Relaxed structures: P42/mmc PtS(112) on Cmcm Ta3N5(001)

2 cells of PtS(112) on 4 of Ta3N5(001), with [11-1] along [100]; the film is strained by +4.1% and −1.3% in the plane and −1.7% along its normal. The learned potential PET-MAD placed the film on the substrate, for up to three pairs of terminations. DFT then relaxed up to 6 Å on each side of the interface, with the rest of the substrate held and the rest of the film rigid, and the same atoms of each slab alone.

The interface (100 N, 48 Pt, 48 S and 60 Ta atoms), relaxed in r2SCAN+rVV10:
256
Lattice="-7.7481 0 0 0 -10.2404 0 0 0 60.48" pbc="T T F"
N -5.814 -8.221 6.881
N -1.94 -8.221 6.881
N -3.877 -3.101 6.881
N -0.003 -3.101 6.881
Ta -3.877 -8.779 7.147
Ta -0.003 -8.779 7.147
Ta -5.814 -3.659 7.147
Ta -1.94 -3.659 7.147
N -5.813 -5.424 7.604
N -1.939 -5.424 7.604
N -3.876 -0.303 7.604
N -0.002 -0.303 7.604
Ta -5.812 -7 8.707
Ta -1.938 -7 8.707
Ta -3.875 -1.879 8.707
Ta -0.001 -1.879 8.707
N -3.875 -7.733 8.816
N -0.001 -7.733 8.816
N -5.812 -2.613 8.816
N -1.938 -2.613 8.816
N -5.809 -5.583 10.215
N -1.935 -5.583 10.215
N -7.746 -0.463 10.215
N -3.873 -0.463 10.215
N -5.812 -8.254 10.618
N -1.938 -8.254 10.618
N -3.875 -3.133 10.618
N -0.001 -3.133 10.618
Ta -7.745 -8.86 10.816
Ta -3.872 -8.86 10.816
Ta -5.809 -3.74 10.816
Ta -1.935 -3.74 10.816
Ta -5.811 -6.489 12.028
Ta -1.937 -6.489 12.028
Ta -3.874 -1.369 12.028
Ta 0 -1.369 12.028
N -3.874 -7.083 12.168
N 0 -7.083 12.168
N -5.811 -1.963 12.168
N -1.937 -1.963 12.168
N -3.874 -9.759 12.636
N 0 -9.759 12.636
N -5.811 -4.639 12.636
N -1.937 -4.639 12.636
Ta -3.874 -8.224 13.98
Ta 0 -8.224 13.98
N -5.811 -7.547 13.98
N -1.937 -7.547 13.98
Ta -5.811 -3.104 13.98
Ta -1.937 -3.104 13.98
N -3.874 -2.426 13.98
N 0 -2.426 13.98
N -3.874 -9.759 15.324
N 0 -9.759 15.324
N -5.811 -4.639 15.324
N -1.937 -4.639 15.324
N -3.874 -7.083 15.791
N 0 -7.083 15.791
N -5.811 -1.963 15.791
N -1.937 -1.963 15.791
Ta -5.811 -6.489 15.931
Ta -1.937 -6.489 15.931
Ta -3.874 -1.369 15.931
Ta 0 -1.369 15.931
Ta -3.874 -8.872 17.164
Ta 0 -8.872 17.164
Ta -5.811 -3.752 17.164
Ta -1.937 -3.752 17.164
N -5.811 -8.278 17.304
N -1.937 -8.278 17.304
N -3.874 -3.158 17.304
N 0 -3.158 17.304
N -5.811 -5.602 17.772
N -1.937 -5.602 17.772
N -3.874 -0.482 17.772
N 0 -0.482 17.772
N -3.874 -7.814 19.116
N 0 -7.814 19.116
Ta -5.811 -7.136 19.116
Ta -1.937 -7.136 19.116
N -5.811 -2.694 19.116
N -1.937 -2.694 19.116
Ta -3.874 -2.016 19.116
Ta 0 -2.016 19.116
N -5.811 -5.602 20.46
N -1.937 -5.602 20.46
N -3.874 -0.482 20.46
N 0 -0.482 20.46
N -5.811 -8.278 20.927
N -1.937 -8.278 20.927
N -3.874 -3.158 20.927
N 0 -3.158 20.927
Ta -3.874 -8.872 21.067
Ta 0 -8.872 21.067
Ta -5.811 -3.752 21.067
Ta -1.937 -3.752 21.067
Ta -5.811 -6.489 22.301
Ta -1.937 -6.489 22.301
Ta -3.874 -1.369 22.301
Ta 0 -1.369 22.301
N -3.874 -7.083 22.441
N 0 -7.083 22.441
N -5.811 -1.963 22.441
N -1.937 -1.963 22.441
N -3.874 -9.759 22.908
N 0 -9.759 22.908
N -5.811 -4.639 22.908
N -1.937 -4.639 22.908
Ta -3.874 -8.224 24.252
Ta 0 -8.224 24.252
N -5.811 -7.547 24.252
N -1.937 -7.547 24.252
Ta -5.811 -3.104 24.252
Ta -1.937 -3.104 24.252
N -3.874 -2.426 24.252
N 0 -2.426 24.252
N -3.874 -9.759 25.596
N 0 -9.759 25.596
N -5.811 -4.639 25.596
N -1.937 -4.639 25.596
N -3.874 -7.083 26.063
N 0 -7.083 26.063
N -5.811 -1.963 26.063
N -1.937 -1.963 26.063
Ta -5.811 -6.489 26.203
Ta -1.937 -6.489 26.203
Ta -3.874 -1.369 26.203
Ta 0 -1.369 26.203
Ta -7.73 -8.862 27.405
Ta -3.852 -8.864 27.427
Ta -5.826 -3.739 27.406
Ta -1.97 -3.741 27.422
N -5.788 -8.274 27.597
N -1.901 -8.254 27.6
N -0.04 -3.159 27.576
N -3.91 -3.131 27.581
N -5.636 -5.59 27.97
N -0.06 -0.466 28.037
N -1.947 -5.583 28.087
N -3.84 -0.468 28.055
N -7.642 -7.834 29.403
N -3.815 -7.753 29.375
Ta -5.77 -7.022 29.434
N -2.016 -2.702 29.392
N -5.929 -2.628 29.356
Ta -4.022 -1.995 29.449
Ta -0.064 -1.96 29.407
Ta -1.857 -7.085 29.464
N -6.334 -5.397 30.328
N -7.589 -0.45 30.716
N -4.169 -0.475 30.777
N -1.844 -8.616 30.926
N -1.77 -5.699 30.996
N -4.041 -3.458 30.972
Ta -7.687 -8.839 31.145
Ta -3.831 -8.842 31.11
Ta -6.007 -3.844 31.132
Ta -2.101 -3.776 31.087
N -0.18 -3.059 31.26
N -5.637 -7.82 31.354
Pt -7.689 -1.416 32.598
Pt -1.042 -6.372 32.905
Pt -4.443 -0.651 32.873
S -2.575 -2.092 32.99
S -6.525 -9.871 33.137
Pt -4.934 -6.475 33.097
S -6.809 -5.15 33.115
S -2.999 -7.619 33.163
S -4.247 -5.03 34.805
Pt -2.266 -3.583 34.766
S -0.261 -2.416 34.76
S -0.447 -7.481 34.894
S -4.291 -10.088 35.03
Pt -6.217 -8.769 35.047
Pt -2.398 -8.771 35.039
Pt -6.24 -3.848 34.968
Pt -7.658 -6.173 36.744
Pt -3.745 -6.244 36.728
S -1.84 -4.905 36.678
S -5.7 -2.446 36.746
Pt -7.608 -1.119 36.707
S -1.819 -10.126 36.795
S -5.724 -7.456 36.847
Pt -3.762 -1.178 36.793
S -7.186 -10.096 38.645
Pt -5.25 -8.821 38.647
Pt -1.372 -8.82 38.644
S -3.312 -7.548 38.646
S -7.186 -4.976 38.645
Pt -5.25 -3.701 38.647
Pt -1.372 -3.7 38.644
S -3.312 -2.428 38.646
S -4.831 -10.109 40.53
S -0.957 -7.536 40.529
Pt -6.77 -6.261 40.531
Pt -2.891 -6.26 40.528
S -4.831 -4.988 40.53
S -0.957 -2.416 40.529
Pt -6.77 -1.141 40.531
Pt -2.891 -1.14 40.528
S -2.476 -10.096 42.413
Pt -4.41 -8.82 42.412
Pt -0.541 -8.821 42.416
S -6.35 -7.548 42.415
S -2.476 -4.976 42.413
Pt -4.41 -3.7 42.412
Pt -0.541 -3.701 42.416
S -6.35 -2.428 42.415
S -0.121 -10.109 44.299
S -3.995 -7.536 44.297
Pt -5.929 -6.26 44.297
Pt -2.06 -6.261 44.3
S -0.121 -4.988 44.299
S -3.995 -2.416 44.297
Pt -5.929 -1.14 44.297
Pt -2.06 -1.141 44.3
S -5.514 -10.096 46.182
Pt -7.449 -8.82 46.181
Pt -3.579 -8.821 46.184
S -1.641 -7.548 46.183
S -5.514 -4.976 46.182
Pt -7.449 -3.7 46.181
Pt -3.579 -3.701 46.184
S -1.641 -2.428 46.183
S -3.16 -10.109 48.068
S -7.034 -7.536 48.066
Pt -5.098 -6.261 48.069
Pt -1.22 -6.26 48.065
S -3.16 -4.988 48.068
S -7.034 -2.416 48.066
Pt -5.098 -1.141 48.069
Pt -1.22 -1.14 48.065
S -0.77 -10.084 49.927
Pt -6.558 -8.858 49.897
Pt -2.68 -8.785 49.895
S -4.645 -7.56 49.927
S -0.77 -4.964 49.927
Pt -6.558 -3.738 49.897
Pt -2.68 -3.665 49.895
S -4.645 -2.44 49.927
S -6.091 -10.143 51.77
S -2.217 -7.5 51.771
S -6.091 -5.023 51.77
S -2.217 -2.38 51.771
Pt -4.199 -6.331 51.879
Pt -0.327 -6.192 51.883
Pt -4.199 -1.211 51.879
Pt -0.327 -1.072 51.883
Pt -1.572 -9.024 53.292
Pt -5.447 -8.628 53.297
Pt -1.572 -3.903 53.292
Pt -5.447 -3.507 53.297
S -3.6 -10.008 53.608
S -7.471 -7.639 53.607
S -3.6 -4.887 53.608
S -7.471 -2.519 53.607

The strained slab of P42/mmc PtS(112) alone (48 Pt and 48 S atoms), relaxed in r2SCAN+rVV10:
96
Lattice="-7.7481 0 0 0 -10.2404 0 0 0 33.6" pbc="T T F"
S -6.779 -10.112 6.517
S -2.906 -7.399 6.516
S -6.779 -4.991 6.517
S -2.905 -2.279 6.516
Pt -4.891 -6.349 6.806
Pt -1.016 -6.042 6.806
Pt -4.891 -1.229 6.806
Pt -1.016 -0.922 6.806
Pt -2.337 -8.818 8.279
Pt -6.21 -8.692 8.279
Pt -2.337 -3.698 8.279
Pt -6.21 -3.572 8.279
S -4.324 -9.999 8.37
S -0.45 -7.513 8.37
S -4.324 -4.879 8.37
S -0.45 -2.392 8.37
S -1.903 -10.055 10.222
S -5.777 -7.455 10.223
Pt -7.743 -6.242 10.249
Pt -3.869 -6.148 10.25
S -1.903 -4.934 10.222
S -5.777 -2.334 10.223
Pt -7.743 -1.122 10.249
Pt -3.869 -1.028 10.25
S -7.255 -10.029 12.086
Pt -5.319 -8.754 12.089
Pt -1.441 -8.753 12.085
S -3.381 -7.481 12.088
S -7.255 -4.909 12.086
Pt -5.319 -3.633 12.089
Pt -1.441 -3.633 12.085
S -3.381 -2.361 12.088
S -4.9 -10.041 13.972
S -1.026 -7.469 13.97
Pt -6.838 -6.194 13.973
Pt -2.96 -6.193 13.97
S -4.9 -4.921 13.972
S -1.026 -2.348 13.97
Pt -6.838 -1.073 13.973
Pt -2.96 -1.073 13.97
S -2.545 -10.029 15.855
Pt -4.479 -8.753 15.854
Pt -0.609 -8.754 15.857
S -6.419 -7.481 15.856
S -2.545 -4.909 15.855
Pt -4.479 -3.633 15.854
Pt -0.609 -3.633 15.857
S -6.419 -2.361 15.856
S -0.19 -10.041 17.741
S -4.064 -7.469 17.739
Pt -5.998 -6.193 17.738
Pt -2.128 -6.194 17.741
S -0.19 -4.921 17.741
S -4.064 -2.348 17.739
Pt -5.998 -1.073 17.738
Pt -2.128 -1.073 17.741
S -5.583 -10.029 19.623
Pt -7.517 -8.753 19.623
Pt -3.647 -8.754 19.626
S -1.709 -7.481 19.625
S -5.583 -4.909 19.623
Pt -7.517 -3.633 19.623
Pt -3.647 -3.633 19.626
S -1.709 -2.361 19.625
S -3.228 -10.041 21.509
S -7.102 -7.469 21.508
Pt -5.167 -6.194 21.51
Pt -1.288 -6.193 21.507
S -3.228 -4.921 21.509
S -7.102 -2.348 21.508
Pt -5.167 -1.073 21.51
Pt -1.288 -1.073 21.507
Pt -6.626 -8.791 23.338
Pt -2.749 -8.717 23.336
Pt -6.626 -3.67 23.338
Pt -2.749 -3.597 23.336
S -0.839 -10.017 23.369
S -4.713 -7.493 23.369
S -0.839 -4.897 23.369
S -4.713 -2.373 23.369
S -6.16 -10.076 25.212
S -2.286 -7.433 25.213
S -6.16 -4.956 25.212
S -2.286 -2.313 25.213
Pt -4.268 -6.264 25.321
Pt -0.396 -6.125 25.324
Pt -4.268 -1.144 25.321
Pt -0.396 -1.004 25.324
Pt -1.641 -8.956 26.734
Pt -5.516 -8.56 26.738
Pt -1.641 -3.836 26.734
Pt -5.516 -3.44 26.738
S -3.668 -9.94 27.05
S -7.54 -7.572 27.049
S -3.668 -4.82 27.05
S -7.54 -2.451 27.049
